Relaxed structures from a DFT study of S substituting for Si at the Σ11 (113)[1-10] symmetric tilt grain boundary in fluorite NiSi2

They can include metastable forms and reference structures, such as a clean host or a free molecule. Learned potentials proposed many of the starting structures, and made any amorphous part.

A slab (Ni42SSi83), relaxed in r2SCAN with the first 21 atoms held:
126
Lattice="5.7128 -6.3158 0 5.7128 6.3158 0 0 0 35.05" pbc="T T F"
Ni 3.911 -2.376 16.39
Ni 7.72 -2.376 16.39
Ni 5.816 3.94 16.39
Si 3.719 -0.104 16.989
Si 7.528 -0.104 16.989
Si 5.624 6.212 16.989
Si 3.239 -3.394 18.323
Si 7.047 -3.394 18.323
Si 5.179 -1.893 18.329
Si 8.988 -1.893 18.329
Ni 1.791 0.472 18.328
Ni 5.599 0.472 18.328
Ni 9.408 0.472 18.328
Si 5.143 2.922 18.323
Si 7.084 4.423 18.329
Si 3.718 -0.099 19.673
Si 7.527 -0.099 19.673
Si 5.623 6.217 19.673
Ni 3.9 -2.373 20.252
Ni 7.709 -2.373 20.252
Ni 5.804 3.943 20.252
Si 5.751 -2.815 6.496
Si 3.847 3.5 6.496
Si 7.655 3.5 6.496
Ni 1.943 -0.483 6.909
Ni 5.752 -0.483 6.909
Ni 9.56 -0.483 6.909
Si 1.938 1.874 7.084
Si 5.746 1.874 7.084
Si 9.554 1.875 7.085
Si 5.752 -6.23 7.939
Si 3.848 0.086 7.939
Si 7.656 0.086 7.939
Ni 5.747 -3.958 8.575
Ni 3.843 2.357 8.576
Ni 7.651 2.358 8.576
Si 1.941 -1.661 8.811
Si 5.749 -1.661 8.811
Si 9.557 -1.661 8.811
Si 3.843 -3.406 9.695
Si 7.651 -3.406 9.695
Si 5.747 2.91 9.695
Ni 3.846 -1.09 10.038
Ni 7.654 -1.091 10.038
Ni 5.75 5.225 10.037
Si 5.743 -5.143 10.489
Si 3.838 1.173 10.489
Si 7.647 1.173 10.489
Si 1.941 -0.552 11.232
Si 5.75 -0.552 11.232
Si 9.559 -0.552 11.232
Ni 1.931 1.724 11.746
Ni 5.74 1.723 11.745
Ni 9.549 1.724 11.745
Si 3.851 -2.286 12.031
Si 7.659 -2.286 12.031
Si 5.755 4.029 12.031
Si 5.74 -4.032 12.957
Si 3.836 2.284 12.957
Si 7.645 2.283 12.957
Ni 1.946 -1.725 13.213
Ni 5.755 -1.725 13.215
Ni 9.564 -1.725 13.213
Si 1.933 0.533 13.733
Si 5.742 0.533 13.733
Si 9.55 0.533 13.733
Si 3.847 -1.197 14.479
Si 7.656 -1.197 14.479
Si 5.752 5.118 14.479
Ni 5.735 -5.24 14.961
Ni 3.831 1.076 14.959
Ni 7.639 1.076 14.96
Si 5.787 -2.892 15.272
Si 3.884 3.424 15.271
Si 7.692 3.423 15.27
Si 1.907 1.607 16.232
Si 5.714 1.607 16.233
Si 9.522 1.607 16.233
Si 1.898 1.613 20.422
Si 5.704 1.611 20.426
Si 9.514 1.613 20.423
Si 5.777 -2.893 21.357
Si 3.874 3.434 21.39
Si 7.676 3.432 21.391
Ni 5.727 -5.232 21.693
Ni 3.814 1.092 21.709
Ni 7.636 1.091 21.709
Si 3.815 -1.186 22.163
Si 7.657 -1.187 22.162
Si 5.737 5.12 22.168
Si 1.916 0.539 22.938
Si 9.549 0.539 22.937
Si 5.731 0.563 22.939
Ni 1.913 -1.72 23.444
Ni 5.736 -1.71 23.374
Ni 9.567 -1.719 23.444
Si 5.728 -4.01 23.684
Si 3.818 2.298 23.719
Si 7.636 2.296 23.718
Si 3.849 -2.283 24.581
Si 7.628 -2.282 24.574
Si 5.74 4.077 24.692
Ni 1.9 1.739 24.926
Ni 9.557 1.737 24.922
Ni 5.727 1.797 24.933
Si 5.734 -0.504 25.345
Si 1.913 -0.543 25.42
Si 9.562 -0.543 25.422
Si 5.731 -5.12 26.168
Si 3.829 1.191 26.163
Si 7.633 1.196 26.162
Ni 3.86 -1.07 26.472
Ni 7.609 -1.066 26.46
Ni 5.736 5.25 26.677
Si 3.829 -3.346 26.996
Si 7.659 -3.336 26.995
Si 5.742 2.927 27.117
Si 2.056 -1.662 27.914
Si 9.413 -1.674 27.9
Si 5.743 -1.527 27.949
Ni 5.748 -3.854 28.041
Ni 3.799 2.322 28.068
Ni 7.687 2.327 28.074
S 5.814 -6.002 28.472
Si 3.811 0.037 28.565
Si 7.685 0.036 28.555

A slab (Ni42SSi83), relaxed in r2SCAN with the first 21 atoms held:
126
Lattice="5.7128 -6.3158 0 5.7128 6.3158 0 0 0 35.05" pbc="T T F"
Ni 3.911 -2.376 16.39
Ni 7.72 -2.376 16.39
Ni 5.816 3.94 16.39
Si 3.719 -0.104 16.989
Si 7.528 -0.104 16.989
Si 5.624 6.212 16.989
Si 3.239 -3.394 18.323
Si 7.047 -3.394 18.323
Si 5.179 -1.893 18.329
Si 8.988 -1.893 18.329
Ni 1.791 0.472 18.328
Ni 5.599 0.472 18.328
Ni 9.408 0.472 18.328
Si 5.143 2.922 18.323
Si 7.084 4.423 18.329
Si 3.718 -0.099 19.673
Si 7.527 -0.099 19.673
Si 5.623 6.217 19.673
Ni 3.9 -2.373 20.252
Ni 7.709 -2.373 20.252
Ni 5.804 3.943 20.252
Si 5.796 -2.877 6.506
Si 7.619 3.437 6.5
S 3.883 3.749 6.608
Ni 1.894 -0.563 6.918
Ni 5.804 -0.559 6.916
Ni 9.563 -0.389 6.947
Si 9.557 1.917 7.098
Si 1.81 1.75 7.181
Si 5.878 1.757 7.173
Si 3.848 0.061 7.846
Si 5.761 -6.21 8.003
Si 7.652 0.104 8.002
Ni 3.841 2.363 8.434
Ni 5.716 -3.959 8.638
Ni 7.677 2.358 8.635
Si 1.938 -1.675 8.834
Si 5.751 -1.674 8.832
Si 9.559 -1.66 8.824
Si 3.841 -3.376 9.74
Si 7.665 -3.413 9.675
Si 5.73 2.904 9.678
Ni 7.679 -1.112 10.039
Ni 3.846 -1.046 10.015
Ni 5.725 5.205 10.04
Si 3.84 1.203 10.416
Si 5.727 -5.157 10.527
Si 7.663 1.159 10.524
Si 1.937 -0.551 11.222
Si 5.754 -0.551 11.221
Si 9.558 -0.545 11.27
Ni 1.951 1.724 11.713
Ni 5.724 1.724 11.714
Ni 9.548 1.733 11.782
Si 3.851 -2.266 12.029
Si 7.669 -2.292 12.034
Si 5.746 4.024 12.036
Si 5.756 -4.028 12.956
Si 3.836 2.28 12.956
Si 7.63 2.288 12.958
Ni 1.941 -1.721 13.201
Ni 5.761 -1.721 13.2
Ni 9.564 -1.729 13.23
Si 1.941 0.538 13.721
Si 5.736 0.537 13.722
Si 9.55 0.531 13.755
Si 3.848 -1.2 14.477
Si 7.653 -1.196 14.483
Si 5.754 5.121 14.484
Ni 5.745 -5.236 14.955
Ni 3.832 1.074 14.959
Ni 7.629 1.08 14.957
Si 5.789 -2.886 15.267
Si 3.884 3.419 15.278
Si 7.69 3.43 15.267
Si 1.909 1.608 16.235
Si 5.711 1.607 16.236
Si 9.523 1.607 16.23
Si 1.895 1.613 20.426
Si 5.704 1.613 20.426
Si 9.512 1.614 20.426
Si 5.775 -2.888 21.382
Si 3.87 3.427 21.381
Si 7.679 3.428 21.382
Ni 5.723 -5.227 21.699
Ni 3.819 1.089 21.699
Ni 7.628 1.09 21.698
Si 3.832 -1.188 22.165
Si 7.64 -1.188 22.164
Si 5.737 5.128 22.164
Si 1.921 0.548 22.939
Si 5.73 0.548 22.939
Si 9.538 0.549 22.939
Ni 1.93 -1.716 23.414
Ni 5.738 -1.716 23.414
Ni 9.547 -1.716 23.413
Si 5.727 -4.016 23.712
Si 3.822 2.3 23.712
Si 7.631 2.3 23.711
Si 3.834 -2.265 24.616
Si 7.642 -2.265 24.616
Si 5.738 4.051 24.616
Ni 1.918 1.759 24.918
Ni 5.727 1.759 24.918
Ni 9.535 1.759 24.918
Si 1.93 -0.53 25.398
Si 5.738 -0.53 25.398
Si 9.547 -0.53 25.398
Si 5.729 -5.104 26.185
Si 3.824 1.212 26.185
Si 7.633 1.212 26.185
Ni 3.834 -1.063 26.528
Ni 7.643 -1.063 26.528
Ni 5.738 5.253 26.528
Si 3.832 -3.353 27.045
Si 7.641 -3.353 27.044
Si 5.736 2.963 27.044
Si 1.925 -1.544 27.977
Si 5.734 -1.544 27.978
Si 9.543 -1.544 27.978
Ni 5.736 -3.907 28.075
Ni 3.831 2.408 28.075
Ni 7.64 2.408 28.075
Si 5.739 -6.203 28.563
Si 3.835 0.113 28.563
Si 7.644 0.113 28.563
